Relaxed structures: R-3c CaCO3(21-34) on F-43m ZnS(110)

1 cell of CaCO3(21-34) on 4 of ZnS(110), with [01-1-1] along [1-1-2]; the film is strained by +4.6% and −1.9% in the plane and −0.6% along its normal. The learned potential PET-MAD placed the film on the substrate, for up to three pairs of terminations. DFT then relaxed up to 6 Å on each side of the interface, with the rest of the substrate held and the rest of the film rigid, and the same atoms of each slab alone.

The interface (24 C, 24 Ca, 72 O, 40 S and 40 Zn atoms), relaxed in r2SCAN+rVV10:
200
Lattice="3.7975 5.3705 0 -11.3925 5.3705 0 0 0 50.4" pbc="T T F"
S -7.597 4.121 7.02
S -3.799 4.121 7.02
S -0.002 4.121 7.02
S -7.597 9.491 7.02
Zn -5.699 3.067 7.585
Zn -1.902 3.068 7.585
Zn 1.896 3.068 7.585
Zn -5.699 8.438 7.585
Zn -7.593 5.366 8.96
Zn -3.796 5.366 8.96
Zn 0.002 5.366 8.96
Zn -7.593 10.737 8.96
S -1.898 1.343 9.062
S -9.493 6.714 9.062
S -5.695 6.714 9.062
S -1.898 6.714 9.062
S -7.594 4.047 10.919
S -3.796 4.047 10.919
S 0.001 4.047 10.919
S -7.594 9.418 10.919
Zn -5.695 2.696 10.968
Zn -1.898 2.696 10.968
Zn 1.9 2.696 10.968
Zn -5.695 8.066 10.968
Zn 0 0 12.839
S -1.899 1.343 12.839
Zn -7.595 5.37 12.839
Zn -3.797 5.37 12.839
Zn 0 5.371 12.839
S -9.494 6.713 12.839
S -5.696 6.713 12.839
S -1.899 6.713 12.839
Zn -5.696 2.685 14.737
Zn -1.899 2.685 14.737
Zn 1.899 2.685 14.737
S -7.595 4.028 14.737
S -3.797 4.028 14.737
S 0 4.028 14.737
Zn -5.696 8.056 14.737
S -7.595 9.398 14.737
Zn 0 0 16.636
S -1.899 1.343 16.636
Zn -7.595 5.37 16.636
Zn -3.797 5.37 16.636
Zn 0 5.371 16.636
S -9.494 6.713 16.636
S -5.696 6.713 16.636
S -1.899 6.713 16.636
Zn -5.696 2.685 18.535
Zn -1.899 2.685 18.535
Zn 1.899 2.685 18.535
S -7.595 4.028 18.535
S -3.797 4.028 18.535
S 0 4.028 18.535
Zn -5.696 8.056 18.535
S -7.595 9.398 18.535
S -1.89 1.333 20.422
Zn -3.771 5.41 20.402
Zn 0.01 5.37 20.401
S -5.679 6.723 20.432
S -1.876 6.754 20.428
Zn -7.584 10.725 20.428
Zn -7.61 5.397 20.458
S -9.513 6.736 20.481
Zn -5.738 2.867 22.234
Zn -1.89 2.658 22.337
S 0.011 3.988 22.304
S -3.732 4.058 22.296
S -7.587 9.323 22.274
S -7.635 4.157 22.447
Zn -5.641 8.052 22.361
Zn -9.468 7.972 22.506
Zn -0.051 5.829 23.608
Zn 0.012 0.061 24.004
Zn -3.626 5.533 24.032
S -1.865 7.012 24.146
S -5.601 6.706 24.225
S -1.902 1.37 24.252
Zn -7.599 5.582 24.396
S -9.569 6.763 24.503
O -8.057 9.629 25.593
O -3.311 5.155 26.131
O -7.041 4.618 26.214
O -5.924 9.29 26.232
Ca -4.193 7.75 26.353
C -7.166 9.387 26.495
Ca 1.325 5.078 26.671
C -2.199 5.62 26.654
O -1.151 4.894 26.758
O -3.037 1.954 27.241
O -2.214 6.803 27.167
C -7.229 5.028 27.437
O -0.977 1.291 27.552
Ca -4.634 3.488 27.618
O -7.827 6.122 27.716
Ca -10.162 6.253 27.66
O -7.544 9.413 27.728
C -1.935 2.076 27.881
O 1.248 3.144 28.065
O -6.786 4.248 28.365
O -4.986 6.925 28.369
O -1.834 2.859 28.901
O -3.702 5.223 29.043
C 1.555 3.753 29.143
Ca -1.321 5.139 29.191
O 1.076 4.95 29.323
C -4.224 6.37 29.256
Ca -6.931 7.842 29.268
O -0.993 7.428 29.555
O -10.787 6.051 29.911
O -9.052 8.603 30.013
O -5.696 9.629 30.225
O -4.011 6.975 30.377
Ca -1.554 1.246 30.668
C -4.459 2.529 30.698
Ca -7.223 3.893 30.672
C -10.043 5.338 30.675
O -6.953 6.277 31.034
O -4.927 3.665 31.063
O -1.716 4.754 31.441
O -3.678 1.857 31.478
O -0.457 2.96 31.849
O -9.837 5.714 31.884
Ca 1.889 2.737 32.219
C -0.952 4.087 32.235
Ca -3.809 5.422 32.214
C -6.667 6.747 32.199
O 2.233 5.129 32.539
O -7.155 7.882 32.581
O -5.906 6.074 32.995
O -3.944 8.971 32.959
O -0.672 4.561 33.402
O -2.684 7.177 33.367
C 2.498 5.593 33.717
Ca -0.339 6.954 33.737
Ca -6.037 9.639 33.732
C -3.18 8.304 33.753
O -1.788 1.358 34.099
O -3.792 3.975 34.057
O 1.423 2.447 34.477
O 3.259 4.921 34.513
O -6.697 3.407 34.92
O -8.71 6.023 34.885
Ca -0.67 3.115 35.249
C -3.528 4.439 35.234
Ca -6.364 5.801 35.255
C -9.205 7.151 35.27
O -4.015 5.575 35.617
O -6.02 8.192 35.575
O -2.766 3.767 36.031
O -0.805 6.664 35.994
O 0.455 4.87 36.402
O -8.925 7.624 36.438
Ca 2.8 4.647 36.773
C -0.041 5.997 36.788
Ca -2.897 7.332 36.767
C -5.755 8.656 36.752
O -0.653 1.668 37.093
O -6.243 9.792 37.134
O -6.83 5.51 37.512
O -4.994 7.984 37.548
O -5.57 3.716 37.92
O 0.239 6.47 37.955
C -0.416 2.07 38.283
Ca -3.289 3.436 38.325
C -6.05 4.845 38.3
Ca -8.91 6.148 38.35
O -2.762 5.756 38.539
O -1.008 3.125 38.727
O 2.398 4.105 38.97
O 0.382 1.426 39.052
O -5.743 5.327 39.452
Ca 0.272 4.842 39.707
C -2.539 6.286 39.693
O -7.745 7.79 39.738
Ca -5.368 7.663 39.793
C -8.2 9.013 39.868
O -3.077 7.415 39.999
O -8.588 4.552 40.204
O -1.758 5.674 40.514
O -3.831 3.011 40.64
O -2.498 1.238 40.688
O -7.882 9.668 40.912
C -2.853 2.369 41.189
Ca -0.272 1.345 41.288
Ca -5.936 3.821 41.319
C -8.55 5.317 41.26
O 0.66 3.455 41.529
O -9.494 6.158 41.522
O -7.524 5.326 42.036
O -5.439 7.46 42.122
O -2.226 2.827 42.185
O -4.493 5.428 42.322
Ca -7.879 7.716 42.306
C -4.429 6.717 42.477
C 0.858 3.94 42.749
Ca -2.162 5.087 42.66
O -3.342 7.231 42.951
O 0.005 4.757 43.212
O 1.917 3.562 43.358

The strained slab of R-3c CaCO3(21-34) alone (24 C, 24 Ca and 72 O atoms), relaxed in r2SCAN+rVV10:
120
Lattice="3.7975 5.3705 0 -11.3925 5.3705 0 0 0 32" pbc="T T F"
O -8.61 9.288 7.154
O -6.748 8.04 7.311
O -3.445 5.555 7.763
C -7.58 8.88 7.784
Ca -4.574 7.718 7.863
C -2.305 6.088 8.04
O -2.209 7.381 8.024
Ca 1.156 5.128 8.191
O -8.317 4.616 8.313
O -1.286 5.359 8.384
O -2.97 2.168 8.487
O -1.014 1.305 8.948
O -7.361 9.364 9.001
C -1.934 2.155 9.236
Ca -4.57 3.667 9.152
Ca -10.234 6.102 9.209
C -7.651 5.055 9.313
O 1.202 3.145 9.567
O -6.694 4.371 9.845
O -8.005 6.179 9.834
O -4.969 7.103 10
O -1.867 2.88 10.306
C 1.507 3.805 10.61
O -3.652 5.397 10.594
O 1.032 5.025 10.719
Ca -1.347 5.145 10.721
Ca -6.993 7.965 10.798
C -4.194 6.53 10.855
O -0.974 7.491 11.033
O -10.894 6.031 11.443
O 2.273 3.345 11.528
O -5.71 9.691 11.735
O -3.973 7.094 11.989
Ca -1.61 1.291 12.152
C -4.473 2.586 12.195
Ca -7.228 4.017 12.181
C -10.086 5.374 12.196
O -6.959 6.349 12.541
O -4.947 3.721 12.57
O -1.736 4.81 12.948
O -3.698 1.913 12.985
O -0.476 3.015 13.356
O -9.856 5.77 13.392
Ca 1.869 2.793 13.727
C -0.972 4.143 13.742
Ca -3.829 5.478 13.721
C -6.687 6.802 13.706
O 2.214 5.184 14.047
O -7.174 7.938 14.088
O -5.925 6.13 14.502
O -3.964 9.027 14.466
O -0.692 4.616 14.909
O -2.704 7.232 14.874
C 2.478 5.649 15.224
Ca -0.359 7.01 15.244
Ca -6.056 9.695 15.239
C -3.2 8.36 15.26
O -1.807 1.414 15.606
O -3.812 4.031 15.564
O 1.403 2.502 15.984
O 3.239 4.976 16.02
O -6.717 3.462 16.427
O -8.729 6.079 16.392
C -3.547 4.495 16.741
Ca -0.689 3.171 16.757
Ca -6.384 5.856 16.762
C -9.225 7.206 16.778
O -4.035 5.63 17.124
O -6.039 8.248 17.082
O -2.786 3.822 17.538
O -0.824 6.719 17.501
O 0.435 4.925 17.909
O -8.945 7.679 17.945
Ca 2.781 4.703 18.28
C -0.06 6.053 18.295
Ca -2.917 7.388 18.274
C -5.775 8.712 18.259
O -0.672 1.723 18.6
O -6.263 9.847 18.641
O -6.85 5.566 19.019
O -5.014 8.039 19.055
O -5.59 3.771 19.427
O 0.22 6.526 19.462
C -0.436 2.125 19.79
Ca -3.308 3.492 19.832
C -6.07 4.901 19.807
Ca -8.929 6.204 19.857
O -2.781 5.811 20.046
O -1.028 3.18 20.234
O 2.379 4.161 20.477
O 0.362 1.482 20.559
O -5.763 5.382 20.959
Ca 0.253 4.897 21.214
C -2.559 6.341 21.2
O -7.765 7.846 21.245
Ca -5.388 7.719 21.3
C -8.22 9.068 21.375
O -3.097 7.471 21.506
O -8.608 4.607 21.711
O -1.777 5.729 22.021
O -3.851 3.066 22.147
O -2.518 1.294 22.195
O -7.901 9.724 22.419
C -2.873 2.425 22.696
Ca -0.292 1.401 22.795
Ca -5.956 3.877 22.826
C -8.569 5.373 22.767
O 0.641 3.51 23.036
O -9.514 6.214 23.029
O -7.544 5.382 23.543
O -5.459 7.516 23.629
O -2.246 2.882 23.692
O -4.512 5.484 23.829
Ca -7.899 7.771 23.813
C -4.449 6.772 23.983
Ca -2.182 5.142 24.167
C 0.838 3.996 24.256
O -3.362 7.287 24.458
O -0.015 4.812 24.719
O 1.898 3.618 24.865
